Relaxed structures: Fm-3m Co(110) on Pm-3m SrZrO3(100)

6 cells of Co(110) on 3 of SrZrO3(100), with [1-1-2] along [010]; the film is strained by +2.4% and −3.5% in the plane and +0.6% along its normal. The learned potential PET-MAD placed the film on the substrate, for up to three pairs of terminations. DFT then relaxed up to 6 Å on each side of the interface, with the rest of the substrate held and the rest of the film rigid, and the same atoms of each slab alone.

The interface (Co60O45Sr15Zr15), relaxed in r2SCAN+rVV10:
135
Lattice="4.1398 0 0 0 12.4195 0 0 0 46.08" pbc="T T F"
O 2.052 2.053 7.131
O 2.052 6.193 7.131
O 2.052 10.333 7.131
Sr 0.012 0.011 7.442
Sr 0.012 4.151 7.442
Sr 0.012 8.29 7.442
Zr 2.069 2.069 9.156
O 4.137 2.063 9.213
O 2.067 4.137 9.213
Zr 2.069 6.209 9.156
O 4.137 6.203 9.213
O 2.067 8.277 9.213
Zr 2.069 10.349 9.156
O 4.137 10.342 9.213
O 2.067 12.416 9.213
O 2.069 2.069 11.288
Sr 0 4.137 11.348
O 2.069 6.209 11.288
Sr 0 8.277 11.348
O 2.069 10.348 11.288
Sr 0 12.417 11.348
O 2.07 0 13.344
O 0 2.07 13.344
Zr 2.07 2.07 13.344
O 2.07 4.14 13.344
O 0 6.21 13.344
Zr 2.07 6.21 13.344
O 2.07 8.28 13.344
O 0 10.35 13.344
Zr 2.07 10.35 13.344
Sr 0 0 15.414
O 2.07 2.07 15.414
Sr 0 4.14 15.414
O 2.07 6.21 15.414
Sr 0 8.28 15.414
O 2.07 10.35 15.414
O 2.07 0 17.483
O 0 2.07 17.483
Zr 2.07 2.07 17.483
O 2.07 4.14 17.483
O 0 6.21 17.483
Zr 2.07 6.21 17.483
O 2.07 8.28 17.483
O 0 10.35 17.483
Zr 2.07 10.35 17.483
Sr 0 0 19.553
O 2.07 2.07 19.553
Sr 0 4.14 19.553
O 2.07 6.21 19.553
Sr 0 8.28 19.553
O 2.07 10.35 19.553
O 2.057 12.402 21.354
O 2.064 8.308 21.47
Zr 2.068 2.038 21.597
O 4.137 2.187 21.59
O 0.018 6.179 21.625
Zr 2.082 6.252 21.62
Zr 2.053 10.378 21.617
O 2.074 4.153 21.771
O 4.121 10.332 21.76
Sr 0.007 4.106 23.498
O 2.06 1.553 23.591
O 2.188 6.588 23.707
Sr 4.106 8.447 23.685
Sr 4.126 0.018 23.815
O 2.014 10.325 23.755
O 2.09 4.154 24.964
O 4.096 2.194 25.262
Zr 1.995 2.186 25.532
Zr 2.232 6.088 25.663
O 4.047 10.326 25.735
O 1.812 0.02 25.822
O 2.142 8.216 25.798
Zr 1.976 10.352 25.833
O 0.138 5.844 26.021
Co 1.283 0.115 27.689
Co 3.745 4.083 27.73
Co 2.326 8.237 27.726
Co 3.954 10.322 27.758
Co 0.782 6.223 27.894
Co 2.522 2.114 28.132
Co 1.712 4.19 28.944
Co 2.918 6.256 29.011
Co 0.294 8.304 29.001
Co 1.839 10.351 28.958
Co 3.285 12.354 28.971
Co 0.443 2.06 29.051
Co 3.789 4.162 30.196
Co 1.159 12.406 30.211
Co 0.958 6.228 30.299
Co 2.393 8.308 30.262
Co 3.87 10.347 30.269
Co 2.479 2.062 30.405
Co 0.394 2.074 31.525
Co 1.726 4.154 31.476
Co 3.07 6.22 31.505
Co 0.343 8.285 31.511
Co 1.778 10.359 31.503
Co 3.19 12.405 31.487
Co 1.089 0.002 32.732
Co 3.807 4.145 32.727
Co 3.834 10.351 32.748
Co 2.451 2.069 32.788
Co 1.033 6.215 32.755
Co 2.425 8.287 32.752
Co 3.13 0.003 34.001
Co 0.37 2.073 34.001
Co 1.75 4.143 34.001
Co 3.13 6.213 34.001
Co 0.37 8.282 34.001
Co 1.75 10.352 34.001
Co 1.06 0.003 35.247
Co 2.44 2.073 35.247
Co 3.82 4.143 35.247
Co 1.06 6.213 35.247
Co 2.44 8.282 35.247
Co 3.82 10.352 35.247
Co 3.13 0.003 36.493
Co 0.37 2.073 36.493
Co 1.75 4.143 36.493
Co 3.13 6.213 36.493
Co 0.37 8.282 36.493
Co 1.75 10.352 36.493
Co 1.06 0.003 37.739
Co 2.44 2.073 37.739
Co 3.82 4.143 37.739
Co 1.06 6.213 37.739
Co 2.44 8.282 37.739
Co 3.82 10.352 37.739
Co 3.13 0.003 38.985
Co 0.37 2.073 38.985
Co 1.75 4.143 38.985
Co 3.13 6.213 38.985
Co 0.37 8.282 38.985
Co 1.75 10.352 38.985

The strained slab of Fm-3m Co(110) alone (Co60), relaxed in r2SCAN+rVV10:
60
Lattice="4.1398 0 0 0 12.4195 0 0 0 25.6" pbc="T T F"
Co 2.446 2.055 7.312
Co 3.826 4.125 7.312
Co 1.066 6.195 7.312
Co 2.446 8.265 7.312
Co 3.826 10.335 7.312
Co 1.066 12.405 7.312
Co 0.376 2.055 8.398
Co 1.755 4.125 8.398
Co 3.135 6.194 8.398
Co 0.376 8.264 8.398
Co 1.755 10.334 8.398
Co 3.135 12.404 8.398
Co 2.446 2.055 9.673
Co 3.825 4.125 9.673
Co 1.066 6.195 9.673
Co 2.446 8.265 9.673
Co 3.825 10.334 9.673
Co 1.066 12.404 9.673
Co 0.376 2.055 10.912
Co 1.755 4.125 10.912
Co 3.135 6.195 10.912
Co 0.376 8.264 10.912
Co 1.755 10.334 10.912
Co 3.135 12.404 10.912
Co 2.446 2.055 12.174
Co 3.825 4.125 12.174
Co 1.066 6.195 12.174
Co 2.446 8.264 12.174
Co 3.825 10.335 12.174
Co 1.066 12.404 12.174
Co 0.376 2.055 13.423
Co 1.755 4.125 13.423
Co 3.135 6.195 13.423
Co 0.376 8.264 13.423
Co 1.755 10.334 13.423
Co 3.135 12.404 13.423
Co 2.446 2.055 14.669
Co 3.825 4.125 14.669
Co 1.066 6.195 14.669
Co 2.446 8.264 14.669
Co 3.825 10.334 14.669
Co 1.066 12.404 14.669
Co 0.376 2.055 15.915
Co 1.755 4.125 15.915
Co 3.135 6.195 15.915
Co 0.376 8.264 15.915
Co 1.755 10.334 15.915
Co 3.135 12.404 15.915
Co 2.446 2.055 17.16
Co 3.825 4.125 17.16
Co 1.066 6.195 17.16
Co 2.446 8.264 17.16
Co 3.825 10.334 17.16
Co 1.066 12.404 17.16
Co 0.376 2.055 18.406
Co 1.755 4.125 18.406
Co 3.135 6.195 18.406
Co 0.376 8.264 18.406
Co 1.755 10.334 18.406
Co 3.135 12.404 18.406

The interface (Co60O45Sr15Zr15), relaxed in r2SCAN+rVV10:
135
Lattice="4.1398 0 0 0 12.4195 0 0 0 44.8" pbc="T T F"
O 0.002 2.064 6.642
Zr 2.068 2.065 6.628
O 2.075 4.136 6.641
O 0.002 6.204 6.642
Zr 2.068 6.205 6.628
O 2.075 8.276 6.641
O 0.002 10.344 6.642
Zr 2.068 10.345 6.628
O 2.075 12.415 6.641
Sr 4.132 4.134 8.462
Sr 4.132 8.274 8.462
Sr 4.132 12.414 8.462
O 2.075 2.068 8.582
O 2.075 6.208 8.582
O 2.075 10.348 8.582
O 2.084 -0.001 10.67
O 0.004 2.07 10.668
Zr 2.071 2.069 10.673
O 2.084 4.139 10.67
O 0.004 6.21 10.668
Zr 2.071 6.209 10.673
O 2.084 8.279 10.67
O 0.004 10.35 10.668
Zr 2.071 10.349 10.673
Sr 0 0 12.719
O 2.07 2.07 12.719
Sr 0 4.14 12.719
O 2.07 6.21 12.719
Sr 0 8.28 12.719
O 2.07 10.35 12.719
O 2.07 0 14.789
O 0 2.07 14.789
Zr 2.07 2.07 14.789
O 2.07 4.14 14.789
O 0 6.21 14.789
Zr 2.07 6.21 14.789
O 2.07 8.28 14.789
O 0 10.35 14.789
Zr 2.07 10.35 14.789
Sr 0 0 16.859
O 2.07 2.07 16.859
Sr 0 4.14 16.859
O 2.07 6.21 16.859
Sr 0 8.28 16.859
O 2.07 10.35 16.859
O 2.07 0 18.929
O 0 2.07 18.929
Zr 2.07 2.07 18.929
O 2.07 4.14 18.929
O 0 6.21 18.929
Zr 2.07 6.21 18.929
O 2.07 8.28 18.929
O 0 10.35 18.929
Zr 2.07 10.35 18.929
Sr 0 0.001 20.947
Sr 0.02 4.075 20.908
Sr 4.119 8.346 20.908
O 2.089 2.312 20.958
O 2.071 6.208 21.034
O 2.051 10.106 20.957
O 2.07 0 22.527
Zr 2.058 2.023 23.029
O 0 2.093 22.961
O 0.001 10.328 22.959
Zr 2.083 10.397 23.027
O 0.001 6.211 23.1
Zr 2.071 6.21 23.101
O 2.015 4.128 23.226
O 2.126 8.292 23.223
Sr 3.984 4.192 24.789
Sr 0.155 8.233 24.786
Sr 0.002 -0.001 24.885
O 2.18 1.581 25.006
O 1.96 10.831 25.006
O 2.074 6.21 25.27
Co 2.493 1.421 26.916
Co 1.646 10.987 26.917
Co 1.422 5.174 27.145
Co 2.719 7.231 27.141
Co 0.102 3.026 27.411
Co 4.039 9.38 27.411
Co 0.682 0.916 28.241
Co 3.459 11.49 28.241
Co 3.515 5.168 28.324
Co 0.626 7.238 28.323
Co 2.141 3.215 28.396
Co 2 9.191 28.395
Co 2.746 1.072 29.519
Co 1.395 11.335 29.519
Co 1.399 5.206 29.601
Co 2.743 7.2 29.6
Co 0.04 3.089 29.701
Co 4.101 9.317 29.701
Co 0.699 1 30.808
Co 3.461 5.158 30.838
Co 0.681 7.248 30.838
Co 3.443 11.405 30.807
Co 2.09 3.103 30.869
Co 2.052 9.303 30.869
Co 2.767 1.032 32.056
Co 0.012 3.091 32.112
Co 1.384 5.168 32.086
Co 2.758 7.239 32.086
Co 4.131 9.317 32.112
Co 1.376 11.376 32.056
Co 0.692 1.028 33.333
Co 2.072 3.098 33.333
Co 3.451 5.168 33.333
Co 0.692 7.238 33.333
Co 2.072 9.308 33.333
Co 3.451 11.378 33.333
Co 2.761 1.028 34.579
Co 0.002 3.098 34.579
Co 1.382 5.168 34.579
Co 2.761 7.238 34.579
Co 0.002 9.308 34.579
Co 1.382 11.378 34.579
Co 0.692 1.028 35.825
Co 2.072 3.098 35.825
Co 3.451 5.168 35.825
Co 0.692 7.238 35.825
Co 2.072 9.308 35.825
Co 3.451 11.378 35.825
Co 2.761 1.028 37.071
Co 0.002 3.098 37.071
Co 1.382 5.168 37.071
Co 2.761 7.238 37.071
Co 0.002 9.308 37.071
Co 1.382 11.378 37.071
Co 0.692 1.028 38.317
Co 2.072 3.098 38.317
Co 3.451 5.168 38.317
Co 0.692 7.238 38.317
Co 2.072 9.308 38.317
Co 3.451 11.378 38.317
